Relaxed structures from a DFT study of an O vacancy in a stack of monoclinic HfO2(010) between W(110) electrodes with 5.6 more O per nm²

They can include metastable forms and reference structures, such as a clean host or a free molecule. Learned potentials proposed many of the starting structures, and made any amorphous part.

A periodic cell (Hf56O123W75), relaxed in r2SCAN:
254
Lattice="10.59 0 0 -1.6816 10.0883 0 -0.566 0.2273 30.3975" pbc="T T T"
W 2.519 0.901 0.042
W 5.687 6.884 -0.002
W 10.466 0.086 0.127
W 2.675 3.521 0.06
W 0.268 5.512 0.088
W 3.066 8.837 0.067
W 6.404 0.474 2.138
W 4.455 7.879 2.145
W 9.109 1.147 2.219
W 3.966 2.489 2.226
W 6.661 3.16 2.163
W 9.362 3.826 2.21
W 1.461 4.499 2.246
W 4.194 5.181 2.192
W 6.894 5.851 2.168
W -1.001 6.534 2.205
W 1.699 7.182 2.247
W 7.16 8.542 2.183
W -0.718 9.217 2.248
W 1.998 9.876 2.199
W 1.222 1.826 2.262
W 2.434 0.803 4.45
W 5.171 1.48 4.392
W 7.873 2.146 4.434
W 2.71 3.494 4.436
W 5.432 4.164 4.413
W 8.141 4.844 4.448
W 2.971 6.184 4.414
W 5.677 6.851 4.42
W 8.388 7.527 4.448
W 3.229 8.883 4.414
W 5.931 9.541 4.427
W 10.32 0.13 4.464
W -0.021 2.829 4.456
W 0.244 5.506 4.49
W 0.502 8.198 4.455
W 3.92 2.471 6.618
W 4.19 5.148 6.636
W 2.039 9.882 6.625
W 6.39 0.448 6.677
W 9.108 1.143 6.708
W 1.214 1.811 6.658
W 6.65 3.165 6.65
W 9.354 3.831 6.74
W 1.46 4.49 6.672
W 6.918 5.839 6.658
W 1.759 7.197 6.677
W 4.444 7.847 6.667
W 7.16 8.539 6.689
W -0.739 9.191 6.714
W -0.994 6.504 6.762
W 2.424 0.765 8.824
W 5.147 1.536 8.819
W 5.332 4.173 8.773
W 5.609 6.891 8.781
W 0.632 8.248 8.757
W 5.863 9.593 8.831
W 10.339 0.153 8.886
W 7.764 2.131 8.905
W 2.674 3.372 8.898
W 2.929 6.058 8.851
W -0.001 2.846 8.961
W 8.055 4.801 8.99
W 0.383 5.498 8.951
W 8.227 7.494 9.015
W 3.188 8.826 8.978
O -0.458 7.156 10.12
O 4.913 8.313 10.199
O -0.754 4.485 10.306
O 4.713 5.701 10.41
O 8.19 8.95 10.511
O 7.823 0.741 10.602
O 7.805 3.379 10.63
O -0.258 1.518 10.653
O 1.832 5.866 10.675
O 7.683 6.218 10.711
O 2.415 0.65 10.847
O 5.097 0.893 10.764
O 2.073 8.495 10.762
O 3.071 3.33 10.916
Hf 6.549 2.065 11.609
Hf 1.447 2.212 11.635
Hf 5.961 7.14 11.678
Hf 0.728 7.246 11.806
Hf 9.341 0.104 12.022
Hf 8.43 4.815 12.062
Hf 3.183 4.971 12.056
Hf 2.24 10.097 12.149
O 6.672 3.877 12.726
O 6.036 8.912 12.652
O 1.445 3.949 12.758
O 0.643 8.908 12.898
O -0.695 6.239 12.977
O 4.625 6.321 13.011
O 0.128 1.292 13.152
O 5.387 1.281 13.223
O 8.013 1.341 13.161
O 7.237 6.282 13.221
O 1.976 6.353 13.245
O 2.73 1.355 13.277
O 9.375 3.823 13.542
O 3.316 8.88 13.472
O 8.539 8.936 13.498
O 4.055 3.9 13.583
Hf 0.501 4.919 14.247
Hf 5.798 4.923 14.246
Hf 4.992 9.957 14.178
Hf -0.367 10.011 14.275
Hf 8.501 7.231 14.648
Hf 9.339 2.138 14.692
Hf 4.054 2.169 14.718
Hf 3.232 7.234 14.694
O 0.489 3.194 15.346
O -0.366 8.245 15.341
O 4.994 8.239 15.293
O 5.796 3.213 15.358
O 2.625 0.766 15.747
O 7.925 0.753 15.684
O -0.883 5.81 15.739
O 1.772 5.808 15.721
O 7.07 5.806 15.72
O 5.29 0.745 15.8
O -0.027 0.757 15.809
O 4.424 5.823 15.762
O 2.306 8.263 16.144
O 7.601 8.25 16.146
O 3.137 3.213 16.192
O 8.44 3.196 16.165
Hf 6.704 2.135 16.834
Hf 0.555 7.194 16.826
Hf 5.868 7.192 16.832
Hf 1.402 2.155 16.859
Hf 8.435 4.941 17.256
Hf 3.142 4.951 17.271
Hf 2.311 9.995 17.272
Hf 7.597 9.976 17.28
O 1.404 3.895 17.934
O 6.705 3.881 17.929
O 0.567 8.933 17.923
O 5.853 8.937 17.915
O 0.114 1.283 18.322
O 5.417 1.292 18.311
O -0.727 6.319 18.275
O 4.575 6.329 18.287
O 2.766 1.287 18.381
O 8.061 1.278 18.379
O 1.924 6.343 18.365
O 7.221 6.333 18.365
O 4.059 3.891 18.751
O 9.328 3.886 18.762
O 3.217 8.941 18.755
O 8.499 8.93 18.761
Hf 0.482 4.93 19.425
Hf 5.792 4.931 19.419
Hf -0.342 9.976 19.427
Hf 4.953 9.991 19.435
Hf 3.203 7.205 19.848
Hf 4.044 2.153 19.863
Hf 9.328 2.156 19.883
Hf 8.5 7.195 19.863
O 0.456 3.202 20.535
O -0.349 8.245 20.514
O 4.954 8.254 20.518
O 5.764 3.223 20.569
O 2.618 0.745 20.882
O 7.911 0.771 20.912
O -0.865 5.81 20.948
O 1.777 5.807 20.86
O 4.426 5.823 20.946
O 7.071 5.825 20.869
O -0.035 0.762 21.002
O 5.263 0.767 20.977
O 3.086 3.204 21.284
O 2.296 8.252 21.332
O 8.382 3.206 21.36
O 7.608 8.249 21.367
Hf 1.399 2.122 22.022
Hf 0.572 7.182 22.004
Hf 5.869 7.2 22.005
Hf 6.693 2.167 22.054
Hf 3.16 4.931 22.402
Hf 8.445 4.93 22.444
Hf 2.329 9.975 22.454
Hf 7.598 9.974 22.491
O 1.446 3.86 23.095
O 0.579 8.911 23.136
O 5.875 8.914 23.151
O 2.781 1.281 23.484
O 5.436 1.267 23.523
O 1.965 6.326 23.477
O 4.611 6.323 23.473
O 7.241 6.275 23.548
O -0.707 6.352 23.481
O 0.119 1.235 23.554
O 8.053 1.27 23.571
O 4.18 3.852 23.773
O 9.326 3.865 23.879
O 3.245 8.914 23.928
O 8.485 8.901 23.996
Hf 0.508 4.932 24.538
Hf 5.861 4.918 24.511
Hf -0.351 9.905 24.598
Hf 4.945 9.942 24.652
Hf 3.998 2.181 24.992
Hf 3.272 7.154 25.029
Hf 9.266 2.16 25.079
Hf 8.529 7.164 25.118
O 0.385 3.22 25.635
O 5.676 3.292 25.705
O 4.944 8.235 25.803
O -0.388 8.266 25.844
O 1.86 5.769 25.927
O 2.54 0.788 25.952
O 7.149 5.761 26.035
O 7.823 0.767 26.105
O -0.792 5.774 26.073
O 4.504 5.788 26.121
O 5.175 0.895 26.281
O 2.961 3.242 26.317
O 8.214 3.251 26.393
O 2.267 8.312 26.384
O -0.192 0.86 26.487
O 7.502 8.256 26.57
Hf 0.772 7.012 27.14
Hf 5.959 6.974 27.198
Hf 1.238 2.337 27.263
Hf 6.566 2.341 27.253
Hf 2.033 10.005 27.436
Hf 3.493 4.719 27.682
Hf 8.852 4.77 27.713
Hf 7.362 9.951 27.66
O -0.507 3.16 28.291
O 2.304 1.041 28.443
O 2.433 6.349 28.398
O 4.804 3.048 28.53
O 1.927 3.777 28.488
O -0.23 5.935 28.489
O 7.496 1.05 28.634
O 7.661 6.335 28.641
O 1.016 8.566 28.608
O 7.299 3.708 28.717
O 5.063 5.774 28.686
O 5.779 8.442 28.696
O -1.812 9.021 29.014
O 3.381 10.245 29.021
W -0.52 2.986 30.272
W 4.836 4.387 30.349
W -0.098 8.473 30.333
W 5.444 9.804 30.279
W 4.615 1.768 30.35
W 7.451 2.347 30.379
W 7.594 5.04 30.376
W 2.394 6.419 30.389
W 7.869 7.667 30.355

A periodic cell (Hf56O123W75, net moment 1 μB), relaxed in r2SCAN:
254
Lattice="10.59 0 0 -1.6816 10.0883 0 -0.566 0.2273 30.3975" pbc="T T T"
W 2.516 0.901 0.043
W 5.694 6.894 0.005
W 10.467 0.087 0.121
W 2.677 3.523 0.061
W 0.276 5.513 0.086
W 3.068 8.842 0.066
W 6.403 0.478 2.139
W 4.457 7.884 2.143
W 9.109 1.149 2.219
W 3.967 2.493 2.224
W 6.661 3.164 2.168
W 9.363 3.829 2.21
W 1.463 4.5 2.244
W 4.195 5.185 2.189
W 6.895 5.854 2.174
W -0.998 6.534 2.206
W 1.703 7.185 2.249
W 7.165 8.546 2.188
W 2 9.88 2.198
W 1.223 1.827 2.259
W -0.715 9.218 2.251
W 5.171 1.483 4.393
W 7.873 2.148 4.435
W 2.709 3.496 4.435
W 5.431 4.166 4.415
W 8.141 4.845 4.449
W 2.972 6.187 4.413
W 5.677 6.854 4.42
W 8.389 7.528 4.45
W 3.23 8.885 4.414
W 5.93 9.543 4.427
W 10.321 0.133 4.464
W 2.434 0.806 4.45
W -0.021 2.83 4.456
W 0.245 5.508 4.492
W 0.502 8.2 4.455
W 3.918 2.472 6.618
W 4.188 5.149 6.637
W 2.037 9.883 6.625
W 6.388 0.45 6.677
W 9.107 1.144 6.705
W 1.213 1.812 6.658
W 6.649 3.167 6.652
W 9.353 3.831 6.741
W 1.46 4.49 6.671
W 6.916 5.84 6.659
W 1.759 7.197 6.677
W 4.442 7.848 6.666
W 7.157 8.539 6.689
W -0.741 9.191 6.715
W -0.995 6.505 6.762
W 2.423 0.765 8.823
W 5.145 1.537 8.819
W 5.332 4.173 8.773
W 2.925 6.059 8.848
W 5.604 6.892 8.783
W 0.629 8.247 8.755
W 5.864 9.593 8.829
W 10.333 0.151 8.884
W 7.768 2.128 8.903
W 2.674 3.373 8.897
W 0.38 5.497 8.948
W -0.001 2.844 8.962
W 8.05 4.803 8.988
W 8.223 7.494 9.017
W 3.185 8.829 8.979
O -0.459 7.156 10.121
O 4.909 8.317 10.2
O -0.753 4.486 10.311
O 4.713 5.706 10.429
O 8.192 8.946 10.521
O 7.822 0.74 10.61
O 7.805 3.379 10.63
O -0.26 1.518 10.657
O 1.833 5.864 10.682
O 7.69 6.218 10.719
O 5.092 0.885 10.762
O 2.075 8.491 10.772
O 2.412 0.643 10.853
O 3.074 3.327 10.92
Hf 6.542 2.066 11.592
Hf 1.449 2.212 11.626
Hf 5.963 7.139 11.664
Hf 0.729 7.244 11.799
Hf 9.34 0.106 12.016
Hf 3.189 4.975 12.046
Hf 8.434 4.811 12.055
Hf 2.238 10.094 12.146
O 6.677 3.871 12.73
O 6.036 8.912 12.654
O 1.45 3.944 12.763
O 0.646 8.901 12.905
O -0.694 6.24 12.986
O 4.628 6.322 13.02
O 0.128 1.292 13.157
O 5.388 1.278 13.223
O 8.015 1.34 13.169
O 1.977 6.349 13.248
O 7.237 6.279 13.224
O 2.73 1.352 13.281
O 9.377 3.824 13.547
O 3.318 8.878 13.476
O 8.54 8.934 13.502
O 4.06 3.898 13.582
Hf 0.505 4.915 14.239
Hf 5.802 4.919 14.233
Hf 4.996 9.952 14.166
Hf -0.366 10.007 14.266
Hf 8.505 7.226 14.637
Hf 9.338 2.135 14.684
Hf 4.056 2.168 14.709
Hf 3.235 7.23 14.684
O -0.367 8.244 15.343
O 4.995 8.236 15.295
O 0.486 3.193 15.352
O 5.793 3.214 15.365
O 7.924 0.747 15.689
O -0.882 5.807 15.747
O 1.773 5.801 15.725
O 7.071 5.794 15.725
O 5.287 0.744 15.802
O -0.028 0.754 15.811
O 2.622 0.76 15.751
O 4.424 5.819 15.766
O 7.601 8.239 16.147
O 2.301 8.257 16.141
O 3.133 3.207 16.19
O 8.436 3.191 16.168
Hf 1.398 2.149 16.849
Hf 6.699 2.13 16.825
Hf 0.553 7.19 16.816
Hf 5.866 7.178 16.817
Hf 8.433 4.936 17.249
Hf 3.142 4.946 17.26
Hf 2.302 9.992 17.259
Hf 7.593 9.973 17.262
O 1.41 3.882 17.944
O 6.709 3.866 17.946
O 0.56 8.927 17.924
O 5.852 8.923 17.903
O 0.108 1.283 18.324
O 5.412 1.285 18.312
O -0.728 6.315 18.283
O 4.576 6.317 18.291
O 2.761 1.281 18.383
O 8.057 1.266 18.38
O 1.924 6.333 18.361
O 7.216 6.324 18.372
O 4.064 3.88 18.748
O 3.214 8.926 18.742
O 9.33 3.881 18.76
O 8.487 8.93 18.762
Hf 0.487 4.923 19.409
Hf 5.787 4.92 19.417
Hf -0.348 9.974 19.419
Hf 4.946 9.962 19.396
Hf 3.197 7.194 19.84
Hf 8.492 7.2 19.847
Hf 4.029 2.151 19.857
Hf 9.324 2.155 19.874
O -0.36 8.241 20.509
O 4.95 8.241 20.51
O 0.428 3.208 20.551
O 5.739 3.224 20.611
O 2.608 0.742 20.88
O 7.896 0.74 20.899
O -0.865 5.808 20.947
O 1.768 5.807 20.853
O 7.067 5.799 20.883
O 5.263 0.748 20.963
O -0.052 0.758 21.001
O 4.418 5.814 20.952
O 3.056 3.206 21.267
O 2.288 8.253 21.323
O 8.335 3.199 21.358
O 7.6 8.226 21.374
Hf 1.384 2.116 22.023
Hf 6.681 2.052 21.992
Hf 0.571 7.19 22
Hf 5.849 7.197 22.004
Hf 3.14 4.927 22.398
Hf 8.486 4.96 22.396
Hf 2.307 9.972 22.453
Hf 7.597 9.956 22.499
O 1.435 3.854 23.102
O 0.565 8.913 23.138
O 5.863 8.907 23.151
O 2.77 1.286 23.476
O 5.427 1.259 23.494
O 7.202 6.172 23.53
O -0.729 6.339 23.459
O 1.942 6.327 23.466
O 4.574 6.346 23.474
O 0.103 1.22 23.553
O 8.036 1.271 23.555
O 4.216 3.847 23.729
O 9.272 3.859 23.863
O 3.222 8.919 23.925
O 8.475 8.874 23.985
Hf 0.486 4.928 24.544
Hf 5.774 4.992 24.62
Hf -0.368 9.906 24.614
Hf 4.93 9.942 24.669
Hf 3.989 2.18 24.985
Hf 3.233 7.176 25.024
Hf 9.249 2.149 25.087
Hf 8.519 7.162 25.138
O 0.365 3.215 25.62
O 5.689 3.277 25.665
O 4.93 8.222 25.788
O -0.405 8.255 25.838
O 2.538 0.788 25.939
O 1.841 5.779 25.907
O 7.132 5.774 26.047
O 7.823 0.757 26.094
O -0.81 5.766 26.065
O 4.501 5.776 26.099
O 5.168 0.891 26.254
O 2.956 3.254 26.292
O 8.201 3.249 26.389
O 2.25 8.324 26.375
O -0.194 0.849 26.466
O 7.505 8.257 26.572
Hf 0.77 7.01 27.155
Hf 5.959 7 27.234
Hf 1.22 2.338 27.264
Hf 6.551 2.345 27.27
Hf 2.021 10.013 27.449
Hf 3.486 4.705 27.705
Hf 8.846 4.758 27.729
Hf 7.359 9.955 27.687
O -0.513 3.151 28.279
O 2.285 1.043 28.428
O 2.431 6.35 28.382
O 4.8 3.049 28.489
O 1.918 3.772 28.48
O -0.232 5.921 28.482
O 7.489 1.061 28.624
O 7.653 6.346 28.64
O 1.007 8.569 28.592
O 7.287 3.716 28.709
O 5.056 5.785 28.676
O 5.753 8.482 28.655
O -1.811 9.014 29.017
O 3.373 10.258 29.013
W -0.523 2.983 30.279
W -0.089 8.475 30.341
W 5.454 9.806 30.279
W 4.616 1.778 30.352
W 7.441 2.353 30.387
W 4.838 4.394 30.35
W 7.588 5.043 30.381
W 2.391 6.423 30.39
W 7.873 7.669 30.373

A periodic cell (Hf56O123W75, net moment 1 μB), relaxed in r2SCAN:
254
Lattice="10.59 0 0 -1.6816 10.0883 0 -0.566 0.2273 30.3975" pbc="T T T"
W 2.518 0.906 0.043
W 5.694 6.898 0.004
W 10.468 0.091 0.12
W 2.678 3.526 0.061
W 0.276 5.517 0.086
W 3.07 8.846 0.066
W 6.404 0.482 2.138
W 4.458 7.888 2.144
W 9.11 1.153 2.218
W 3.968 2.498 2.224
W 6.662 3.169 2.167
W 9.364 3.834 2.21
W 1.464 4.505 2.244
W 4.196 5.19 2.189
W 6.895 5.858 2.173
W -0.997 6.539 2.206
W 1.704 7.19 2.248
W 7.166 8.551 2.187
W 2.001 9.884 2.198
W 1.223 1.832 2.259
W -0.714 9.223 2.251
W 5.172 1.487 4.393
W 7.874 2.154 4.435
W 2.71 3.501 4.435
W 5.432 4.172 4.416
W 8.143 4.85 4.449
W 2.973 6.192 4.414
W 5.678 6.86 4.42
W 8.39 7.533 4.449
W 3.231 8.891 4.415
W 5.931 9.548 4.427
W 10.323 0.137 4.463
W 2.436 0.81 4.45
W -0.02 2.836 4.455
W 0.247 5.514 4.492
W 0.503 8.206 4.455
W 3.918 2.48 6.619
W 6.651 3.174 6.65
W 4.19 5.156 6.637
W 2.038 9.888 6.627
W 6.388 0.455 6.678
W 9.11 1.148 6.702
W 1.214 1.817 6.657
W 9.355 3.836 6.74
W 1.461 4.495 6.671
W 6.916 5.844 6.661
W 1.762 7.205 6.681
W 4.441 7.856 6.669
W 7.159 8.544 6.688
W -0.739 9.195 6.715
W -0.995 6.509 6.762
W 2.422 0.772 8.817
W 5.154 1.55 8.812
W 5.332 4.177 8.783
W 2.924 6.074 8.843
W 5.599 6.897 8.78
W 0.632 8.252 8.758
W 5.874 9.591 8.821
W 10.337 0.153 8.887
W 7.773 2.13 8.898
W 2.675 3.38 8.897
W 0.382 5.499 8.949
W 0.003 2.848 8.961
W 8.05 4.805 8.987
W 8.226 7.498 9.017
W 3.18 8.866 9.017
O -0.463 7.156 10.116
O 4.919 8.317 10.202
O -0.756 4.488 10.311
O 4.715 5.711 10.43
O 8.197 8.949 10.522
O 7.83 0.744 10.602
O 7.803 3.373 10.625
O 5.12 0.779 10.72
O -0.258 1.519 10.655
O 1.826 5.864 10.681
O 7.691 6.219 10.719
O 2.059 8.478 10.779
O 2.42 0.652 10.85
O 3.075 3.327 10.923
Hf 6.524 2.056 11.563
Hf 1.447 2.213 11.626
Hf 5.962 7.136 11.664
Hf 0.715 7.237 11.802
Hf 9.334 0.107 12.015
Hf 3.183 4.978 12.043
Hf 8.424 4.803 12.053
Hf 2.228 10.087 12.145
O 6.663 3.865 12.715
O 6.031 8.911 12.653
O 1.441 3.946 12.758
O 0.638 8.899 12.904
O -0.704 6.237 12.99
O 4.622 6.322 13.018
O 0.122 1.291 13.155
O 5.372 1.28 13.194
O 8.007 1.338 13.168
O 1.97 6.349 13.248
O 7.231 6.272 13.223
O 2.721 1.349 13.282
O 9.368 3.823 13.548
O 3.312 8.878 13.476
O 8.534 8.931 13.502
O 4.049 3.901 13.584
Hf 0.499 4.913 14.239
Hf 5.797 4.914 14.227
Hf 4.988 9.954 14.159
Hf -0.373 10.005 14.266
Hf 8.501 7.222 14.634
Hf 9.331 2.132 14.681
Hf 4.049 2.168 14.703
Hf 3.232 7.227 14.682
O 0.483 3.19 15.348
O -0.371 8.241 15.342
O 4.993 8.237 15.289
O 5.792 3.208 15.354
O 7.918 0.745 15.687
O 2.616 0.759 15.75
O -0.886 5.805 15.747
O 1.769 5.798 15.724
O 7.067 5.791 15.721
O 5.281 0.743 15.79
O -0.033 0.752 15.81
O 4.421 5.818 15.764
O 7.598 8.236 16.147
O 2.299 8.255 16.14
O 3.131 3.204 16.189
O 8.433 3.188 16.169
Hf 1.394 2.148 16.848
Hf 6.695 2.129 16.82
Hf 0.549 7.189 16.815
Hf 5.861 7.177 16.812
Hf 8.428 4.935 17.247
Hf 3.139 4.945 17.258
Hf 2.298 9.991 17.255
Hf 7.589 9.971 17.261
O 1.405 3.882 17.94
O 6.701 3.866 17.94
O 0.557 8.927 17.921
O 5.847 8.922 17.899
O 0.104 1.283 18.323
O 5.408 1.283 18.305
O -0.732 6.315 18.282
O 4.572 6.317 18.288
O 2.757 1.281 18.381
O 8.052 1.265 18.378
O 1.92 6.333 18.36
O 7.212 6.323 18.371
O 4.059 3.881 18.748
O 3.21 8.927 18.741
O 9.325 3.882 18.761
O 8.483 8.93 18.761
Hf 0.484 4.924 19.408
Hf 5.784 4.921 19.414
Hf -0.35 9.974 19.417
Hf 4.942 9.962 19.393
Hf 3.194 7.194 19.838
Hf 8.489 7.199 19.846
Hf 4.027 2.151 19.855
Hf 9.321 2.155 19.872
O 0.426 3.208 20.549
O -0.362 8.241 20.507
O 4.948 8.241 20.507
O 5.738 3.223 20.606
O 2.606 0.742 20.879
O 7.893 0.741 20.897
O -0.867 5.808 20.947
O 1.766 5.807 20.852
O 7.065 5.799 20.881
O 5.261 0.749 20.961
O -0.054 0.758 21
O 4.416 5.814 20.95
O 3.055 3.206 21.267
O 2.287 8.253 21.323
O 8.334 3.199 21.358
O 7.599 8.227 21.373
Hf 1.382 2.117 22.022
Hf 6.679 2.054 21.99
Hf 0.57 7.191 21.999
Hf 5.848 7.199 22.003
Hf 3.138 4.928 22.396
Hf 8.485 4.96 22.396
Hf 2.306 9.973 22.452
Hf 7.595 9.957 22.499
O 1.432 3.856 23.099
O 0.563 8.914 23.136
O 5.861 8.909 23.15
O 2.769 1.287 23.474
O 5.426 1.26 23.493
O 7.202 6.175 23.529
O -0.728 6.34 23.458
O 1.942 6.328 23.465
O 4.574 6.347 23.472
O 0.102 1.221 23.552
O 8.035 1.272 23.555
O 4.214 3.849 23.729
O 9.27 3.861 23.864
O 3.221 8.921 23.924
O 8.473 8.877 23.985
Hf 0.486 4.93 24.545
Hf 5.775 4.993 24.617
Hf -0.368 9.909 24.614
Hf 4.93 9.944 24.669
Hf 3.989 2.181 24.984
Hf 3.235 7.176 25.023
Hf 9.248 2.15 25.087
Hf 8.52 7.163 25.138
O 0.366 3.216 25.619
O 5.691 3.277 25.662
O 4.93 8.225 25.789
O -0.403 8.256 25.836
O 2.538 0.789 25.938
O 1.843 5.78 25.907
O 7.134 5.774 26.047
O 7.824 0.758 26.094
O -0.808 5.768 26.065
O 4.503 5.777 26.097
O 5.169 0.893 26.253
O 2.956 3.255 26.292
O 8.201 3.251 26.39
O 2.251 8.325 26.375
O -0.194 0.851 26.466
O 7.507 8.258 26.572
Hf 0.771 7.012 27.155
Hf 5.961 7.002 27.233
Hf 1.219 2.34 27.265
Hf 6.55 2.348 27.27
Hf 2.022 10.015 27.449
Hf 3.486 4.709 27.703
Hf 8.845 4.762 27.729
Hf 7.358 9.957 27.688
O -0.512 3.157 28.279
O 2.287 1.047 28.428
O 2.431 6.354 28.381
O 4.801 3.054 28.486
O 1.918 3.775 28.48
O -0.233 5.925 28.482
O 7.489 1.065 28.622
O 7.652 6.35 28.64
O 1.007 8.572 28.591
O 7.287 3.72 28.709
O 5.055 5.789 28.675
O 5.754 8.486 28.655
O -1.808 9.016 29.018
O 3.373 10.262 29.012
W -0.522 2.988 30.278
W 4.839 4.399 30.35
W -0.089 8.478 30.34
W 5.455 9.81 30.279
W 4.616 1.783 30.352
W 7.442 2.357 30.386
W 7.589 5.048 30.381
W 2.393 6.427 30.391
W 7.874 7.673 30.373
